Relaxed structures: I-4 ZnIn2Se4(100) on Cmme Pb2OClF(010)

1 cell of ZnIn2Se4(100) on 2 of Pb2OClF(010), with [010] along [100]; the film is strained by +0.4% and −0.7% in the plane and +0.4% along its normal. The learned potential PET-MAD placed the film on the substrate, for up to three pairs of terminations. DFT then relaxed up to 6 Å on each side of the interface, with the rest of the substrate held and the rest of the film rigid, and the same atoms of each slab alone.

The interface (12 Cl, 12 F, 16 In, 12 O, 24 Pb, 32 Se and 8 Zn atoms), relaxed in r2SCAN+rVV10:
116
Lattice="5.7265 0 0 0 11.4691 0 0 0 56" pbc="T T F"
Cl 0.005 4.505 7.161
Cl 0.005 10.239 7.161
Pb 0 1.211 8.585
Pb 2.863 4.424 8.635
Pb 0 6.945 8.585
Pb 2.863 10.158 8.635
O 1.449 0.045 9.919
O 4.272 0.05 9.917
F 1.478 2.909 9.942
F 4.249 2.906 9.945
O 1.449 5.78 9.919
O 4.272 5.784 9.917
F 1.478 8.644 9.942
F 4.249 8.641 9.945
Pb 5.723 4.495 11.203
Pb 5.723 10.23 11.203
Pb 2.86 1.296 11.251
Pb 2.86 7.03 11.251
Cl 0 1.28 13.078
Cl 2.863 4.455 13.078
Cl 0 7.014 13.078
Cl 2.863 10.19 13.078
Pb 2.863 1.272 14.892
Pb 0 4.463 14.892
Pb 2.863 7.007 14.892
Pb 0 10.197 14.892
O 1.432 0 16.194
O 4.295 0 16.194
F 1.432 2.867 16.194
F 4.295 2.867 16.194
O 1.432 5.735 16.194
O 4.295 5.735 16.194
F 1.432 8.602 16.194
F 4.295 8.602 16.194
Pb 0 1.272 17.497
Pb 2.863 4.463 17.497
Pb 0 7.007 17.497
Pb 2.863 10.197 17.497
Cl 2.863 1.28 19.311
Cl 0 4.455 19.311
Cl 2.863 7.014 19.311
Cl 0 10.19 19.311
Pb 2.816 4.446 21.143
Pb 5.691 6.985 21.127
Pb 2.882 10.231 21.146
Pb 0.038 1.276 21.161
O 4.327 0.022 22.44
F 4.296 2.872 22.426
O 4.25 5.713 22.423
F 1.427 8.595 22.402
F 4.279 8.592 22.43
O 1.477 0.026 22.485
F 1.428 2.872 22.52
O 1.373 5.706 22.458
Pb 5.664 4.446 23.744
Pb 2.825 7.03 23.698
Pb 0.013 10.199 23.746
Pb 2.913 1.264 23.799
Cl 0.18 1.205 25.629
Se 5.713 7.156 25.55
Se 2.805 10.072 25.575
Cl 2.709 4.464 25.651
In 4.28 8.663 27.106
Zn 1.456 11.404 27.106
In 1.375 5.82 27.246
Se 2.944 1.522 28.274
Se 5.515 4.162 28.416
Se 0.205 9.958 28.635
Se 2.842 7.257 28.781
In 4.279 0.013 29.921
In 1.443 2.834 29.935
Zn 4.33 5.689 29.945
Se 0.086 7.224 31.179
Se 2.674 9.958 31.3
Se 3.057 4.221 31.44
Se 5.657 1.483 31.562
In 1.431 5.716 32.803
In 4.297 8.585 32.801
Zn 1.433 11.453 32.803
Se 2.937 1.483 34.039
Se 5.531 4.219 34.163
Se 0.194 9.955 34.303
Se 2.794 7.218 34.426
In 1.434 2.85 35.664
Zn 4.296 5.719 35.667
In 4.294 11.45 35.667
Se 0.073 7.218 36.903
Se 2.668 9.953 37.027
Se 3.057 4.221 37.167
Se 5.657 1.483 37.29
In 1.431 5.716 38.531
In 4.297 8.585 38.529
Zn 1.433 11.453 38.531
Se 2.937 1.483 39.767
Se 5.531 4.219 39.891
Se 0.194 9.955 40.031
Se 2.794 7.218 40.154
In 1.434 2.85 41.392
Zn 4.296 5.719 41.395
In 4.294 11.45 41.395
Se 0.073 7.218 42.631
Se 2.668 9.953 42.755
Se 3.057 4.221 42.895
Se 5.657 1.483 43.017
In 1.419 5.72 44.261
In 4.285 8.578 44.251
Zn 1.447 11.432 44.252
Se 2.77 1.58 45.531
Se 5.628 4.147 45.638
Se 0.187 9.933 45.78
Se 2.796 7.229 45.897
In 4.658 0.476 46.791
Zn 3.957 5.327 46.871
In 1.457 2.981 47.469
Se 0.067 1.302 48.833
Se 2.988 4.462 48.784

The strained slab of I-4 ZnIn2Se4(100) alone (16 In, 32 Se and 8 Zn atoms), relaxed in r2SCAN+rVV10:
56
Lattice="5.7265 0 0 0 11.4691 0 0 0 38.4" pbc="T T F"
Se 5.665 7.034 7.466
Se 2.741 10.202 7.508
In 4.273 8.715 8.8
Zn 1.768 11.027 9.437
In 1.081 6.228 9.512
Se 2.931 1.482 10.395
Se 5.551 4.202 10.511
Se 0.092 9.855 10.668
Se 2.971 7.323 10.763
In 1.445 2.84 12.041
Zn 4.282 5.694 12.04
In 4.312 11.449 12.033
Se 0.078 7.211 13.275
Se 2.669 9.953 13.4
Se 3.058 4.219 13.54
Se 5.658 1.481 13.662
In 1.432 5.714 14.903
In 4.298 8.583 14.901
Zn 1.434 11.451 14.903
Se 2.938 1.482 16.139
Se 5.532 4.217 16.263
Se 0.195 9.953 16.404
Se 2.795 7.216 16.526
In 1.435 2.849 17.765
Zn 4.297 5.717 17.767
In 4.295 11.449 17.767
Se 0.074 7.216 19.003
Se 2.669 9.951 19.127
Se 3.058 4.219 19.267
Se 5.658 1.481 19.39
In 1.432 5.714 20.631
In 4.298 8.583 20.628
Zn 1.434 11.451 20.631
Se 2.938 1.482 21.867
Se 5.532 4.217 21.991
Se 0.195 9.953 22.131
Se 2.795 7.216 22.253
In 1.435 2.849 23.492
Zn 4.297 5.717 23.495
In 4.295 11.449 23.495
Se 0.074 7.216 24.731
Se 2.669 9.951 24.855
Se 3.058 4.219 24.995
Se 5.658 1.481 25.118
In 1.42 5.719 26.361
In 4.286 8.576 26.351
Zn 1.448 11.43 26.352
Se 2.771 1.578 27.631
Se 5.629 4.145 27.738
Se 0.189 9.931 27.88
Se 2.796 7.227 27.997
In 4.659 0.474 28.891
Zn 3.958 5.325 28.971
In 1.458 2.979 29.569
Se 0.068 1.3 30.933
Se 2.989 4.46 30.884
